Relaxed structures: Fm-3m SrCl2(111) on P63mc InN(11-20)

5 cells of SrCl2(111) on 3 of InN(11-20), with [1-21] along [1-101]; the film is strained by +4.2% and −3.7% in the plane and +0.1% along its normal. The learned potential PET-MAD placed the film on the substrate, for up to three pairs of terminations. DFT then relaxed up to 6 Å on each side of the interface, with the rest of the substrate held and the rest of the film rigid, and the same atoms of each slab alone.

The interface (50 Cl, 78 In, 78 N and 25 Sr atoms), relaxed in r2SCAN+rVV10:
231
Lattice="5.723 6.1322 0 -11.4461 6.1322 0 0 0 56" pbc="T T F"
N 0.712 1.997 7.321
N -2.15 4.13 7.324
N 3.573 4.13 7.324
N -5.012 8.13 7.321
N 0.711 8.13 7.321
N -2.15 10.263 7.324
In -2.985 2.245 7.57
In -5.847 3.882 7.573
In -0.124 3.882 7.573
In -8.709 8.377 7.57
In -2.986 8.377 7.57
In -5.847 10.014 7.573
In 0.01 0.993 9.073
In -8.574 5.137 9.075
N -5.014 5.1 9.119
In -2.851 5.137 9.075
N 0.709 5.1 9.119
In 2.872 5.137 9.075
In -5.713 7.125 9.073
In 0.01 7.125 9.073
N -7.876 7.163 9.118
N -2.153 7.163 9.118
N 3.57 7.163 9.118
N -5.014 11.232 9.119
N 0.695 2.032 10.874
In -2.858 2.053 10.912
In -5.72 4.077 10.913
N -2.167 4.099 10.875
In 0.003 4.077 10.913
N 3.556 4.099 10.875
In -8.581 8.185 10.912
N -5.028 8.164 10.874
In -2.858 8.185 10.912
N 0.695 8.164 10.874
In -5.72 10.209 10.913
N -2.167 10.231 10.875
In 0.011 1.022 12.654
In -8.574 5.11 12.654
N -5.018 5.11 12.654
In -2.851 5.11 12.654
N 0.705 5.11 12.654
In 2.872 5.11 12.654
N -7.88 7.154 12.654
In -5.712 7.154 12.654
N -2.157 7.154 12.654
In 0.011 7.154 12.654
N 3.566 7.154 12.654
N -5.018 11.242 12.654
In -2.851 2.044 14.424
N 0.705 2.044 14.424
In -5.712 4.088 14.424
N -2.157 4.088 14.424
In 0.011 4.088 14.424
N 3.566 4.088 14.424
In -8.574 8.176 14.424
N -5.018 8.176 14.424
In -2.851 8.176 14.424
N 0.705 8.176 14.424
In -5.712 10.22 14.424
N -2.157 10.22 14.424
In 0.011 1.022 16.194
In -8.574 5.11 16.194
N -5.018 5.11 16.194
In -2.851 5.11 16.194
N 0.705 5.11 16.194
In 2.872 5.11 16.194
N -7.88 7.154 16.194
In -5.712 7.154 16.194
N -2.157 7.154 16.194
In 0.011 7.154 16.194
N 3.566 7.154 16.194
N -5.018 11.242 16.194
In -2.851 2.044 17.965
N 0.705 2.044 17.965
In -5.712 4.088 17.965
N -2.157 4.088 17.965
In 0.011 4.088 17.965
N 3.566 4.088 17.965
In -8.574 8.176 17.965
N -5.018 8.176 17.965
In -2.851 8.176 17.965
N 0.705 8.176 17.965
In -5.712 10.22 17.965
N -2.157 10.22 17.965
In 0.011 1.022 19.735
In -8.574 5.11 19.735
N -5.018 5.11 19.735
In -2.851 5.11 19.735
N 0.705 5.11 19.735
In 2.872 5.11 19.735
N -7.88 7.154 19.735
In -5.712 7.154 19.735
N -2.157 7.154 19.735
In 0.011 7.154 19.735
N 3.566 7.154 19.735
N -5.018 11.242 19.735
In -2.851 2.044 21.505
N 0.705 2.044 21.505
In -5.712 4.088 21.505
N -2.157 4.088 21.505
In 0.011 4.088 21.505
N 3.566 4.088 21.505
In -8.574 8.176 21.505
N -5.018 8.176 21.505
In -2.851 8.176 21.505
N 0.705 8.176 21.505
In -5.712 10.22 21.505
N -2.157 10.22 21.505
In 0.011 1.022 23.275
In -8.574 5.11 23.275
N -5.018 5.11 23.275
In -2.851 5.11 23.275
N 0.705 5.11 23.275
In 2.872 5.11 23.275
N -7.88 7.154 23.275
In -5.712 7.154 23.275
N -2.157 7.154 23.275
In 0.011 7.154 23.275
N 3.566 7.154 23.275
N -5.018 11.242 23.275
In -2.85 2.037 25.041
In -5.722 4.063 25.02
N -2.155 4.083 25.033
In 0.014 4.106 25.044
In -8.597 8.188 25.017
N -5.04 8.158 25.046
In -2.869 8.196 25.007
In -5.738 10.201 24.994
N -2.164 10.231 25.043
N 0.679 2.052 25.061
N 3.539 4.11 25.083
N 0.71 8.154 25.064
N -2.109 7.159 26.735
N -5.013 11.299 26.703
N -5.046 5.079 26.798
N 0.745 5.12 26.831
In -2.874 5.163 26.782
N -7.921 7.14 26.799
In -5.751 7.113 26.848
In -0.022 1.031 26.861
In -8.583 5.1 26.852
In 2.9 5.112 26.939
In 0.043 7.16 26.896
N 3.54 7.171 26.88
In -5.741 10.064 28.244
In -8.774 8.313 28.347
In -2.973 8.251 28.335
In -2.972 2.337 28.411
In -5.864 3.956 28.445
In -0.122 4.015 28.43
N -5.024 8.157 28.528
N -2.181 4.27 28.571
N -2.242 10.203 28.626
N 0.602 2.01 28.675
N 3.655 4 28.673
N 0.706 8.146 28.716
Cl -5.928 5.851 30.231
Cl -5.084 11.379 30.417
Cl 1.328 4.397 30.616
Cl -1.915 7.47 30.565
Cl -2.698 2.647 31.126
Sr 0.027 1.814 31.348
Sr -2.489 10.43 31.28
Sr -7.155 9.603 31.404
Sr 0.799 7.06 31.498
Sr -3.575 5.451 31.712
Cl -8.686 7.27 32.079
Cl -4.567 8.448 32.428
Cl 3.666 5.987 32.536
Cl -5.676 3.521 32.597
Cl -0.962 4.988 32.711
Cl -0.139 2.052 34.373
Cl -8.333 4.607 34.416
Cl -7.159 9.428 34.499
Cl -3.727 5.785 34.59
Cl 0.95 7.045 34.555
Sr -5.59 3.739 35.529
Sr -1.011 4.966 35.529
Sr 3.567 6.192 35.529
Sr -9.024 7.419 35.529
Sr -4.445 8.645 35.529
Cl -2.91 2.893 36.543
Cl 1.668 4.119 36.543
Cl -6.344 6.572 36.543
Cl -1.765 7.799 36.543
Cl -5.199 11.478 36.543
Cl -5.598 3.769 38.54
Cl -1.02 4.996 38.54
Cl 3.559 6.222 38.54
Cl -9.032 7.449 38.54
Cl -4.454 8.675 38.54
Sr -2.919 2.922 39.554
Sr 1.659 4.148 39.554
Sr -6.353 6.601 39.554
Sr -1.774 7.828 39.554
Sr -5.208 11.507 39.554
Cl -0.239 2.075 40.568
Cl -8.252 4.528 40.568
Cl -3.673 5.755 40.568
Cl 0.905 6.981 40.568
Cl -7.107 9.434 40.568
Cl -2.927 2.952 42.565
Cl 1.651 4.178 42.565
Cl -6.361 6.631 42.565
Cl -1.783 7.857 42.565
Cl -5.217 11.537 42.565
Sr -0.248 2.104 43.579
Sr -8.261 4.557 43.579
Sr -3.682 5.784 43.579
Sr 0.896 7.01 43.579
Sr -7.116 9.463 43.579
Cl -5.591 3.743 44.584
Cl -1.012 4.969 44.584
Cl 3.566 6.196 44.584
Cl -9.024 7.422 44.584
Cl -4.446 8.649 44.584
Cl -0.29 2.246 46.566
Cl -8.302 4.699 46.566
Cl -3.723 5.926 46.566
Cl 0.855 7.152 46.566
Cl -7.157 9.605 46.566
Sr -5.621 3.847 47.564
Sr -1.042 5.074 47.564
Sr 3.536 6.3 47.564
Sr -9.055 7.527 47.564
Sr -4.476 8.753 47.564
Cl -2.963 3.074 48.674
Cl 1.616 4.301 48.674
Cl -6.397 6.753 48.674
Cl -1.818 7.98 48.674
Cl -5.252 11.659 48.674

The strained slab of Fm-3m SrCl2(111) alone (50 Cl and 25 Sr atoms), relaxed in r2SCAN+rVV10:
75
Lattice="5.723 6.1322 0 -11.4461 6.1322 0 0 0 32" pbc="T T F"
Cl -2.882 2.773 6.881
Cl 1.697 4.001 6.877
Cl -6.315 6.454 6.877
Cl -1.739 7.685 6.879
Cl -5.171 11.364 6.878
Sr -0.224 2.007 7.991
Sr -8.239 4.46 7.989
Sr -3.664 5.688 7.992
Sr 0.917 6.916 7.991
Sr -7.094 9.369 7.994
Cl -5.559 3.603 8.991
Cl -0.979 4.832 8.986
Cl 3.599 6.055 8.988
Cl -8.989 7.284 8.987
Cl -4.412 8.511 8.992
Cl -0.254 2.108 10.976
Cl -8.267 4.56 10.972
Cl -3.688 5.788 10.976
Cl 0.891 7.014 10.975
Cl -7.121 9.468 10.979
Sr -5.595 3.743 11.978
Sr -1.017 4.97 11.978
Sr 3.562 6.196 11.978
Sr -9.029 7.423 11.978
Sr -4.45 8.649 11.978
Cl -2.915 2.897 12.992
Cl 1.663 4.123 12.992
Cl -6.349 6.576 12.992
Cl -1.771 7.802 12.992
Cl -5.205 11.482 12.992
Cl -5.604 3.773 14.989
Cl -1.025 4.999 14.989
Cl 3.553 6.226 14.989
Cl -9.037 7.452 14.989
Cl -4.459 8.679 14.989
Sr -2.924 2.925 16.003
Sr 1.654 4.152 16.003
Sr -6.358 6.605 16.003
Sr -1.78 7.831 16.003
Sr -5.213 11.511 16.003
Cl -0.245 2.079 17.017
Cl -8.257 4.532 17.017
Cl -3.678 5.758 17.017
Cl 0.9 6.985 17.017
Cl -7.112 9.438 17.017
Cl -2.933 2.955 19.015
Cl 1.646 4.182 19.015
Cl -6.367 6.635 19.015
Cl -1.788 7.861 19.015
Cl -5.222 11.54 19.015
Sr -0.254 2.108 20.029
Sr -8.266 4.561 20.029
Sr -3.687 5.787 20.029
Sr 0.891 7.014 20.029
Sr -7.121 9.466 20.029
Cl -5.596 3.747 21.033
Cl -1.018 4.973 21.033
Cl 3.561 6.2 21.033
Cl -9.03 7.426 21.033
Cl -4.451 8.652 21.033
Cl -0.295 2.25 23.015
Cl -8.307 4.703 23.015
Cl -3.729 5.929 23.015
Cl 0.85 7.156 23.015
Cl -7.163 9.609 23.015
Sr -5.626 3.851 24.013
Sr -1.048 5.077 24.013
Sr 3.531 6.304 24.013
Sr -9.06 7.53 24.013
Sr -4.481 8.757 24.013
Cl -2.968 3.078 25.123
Cl 1.61 4.304 25.123
Cl -6.402 6.757 25.123
Cl -1.823 7.984 25.123
Cl -5.257 11.663 25.123
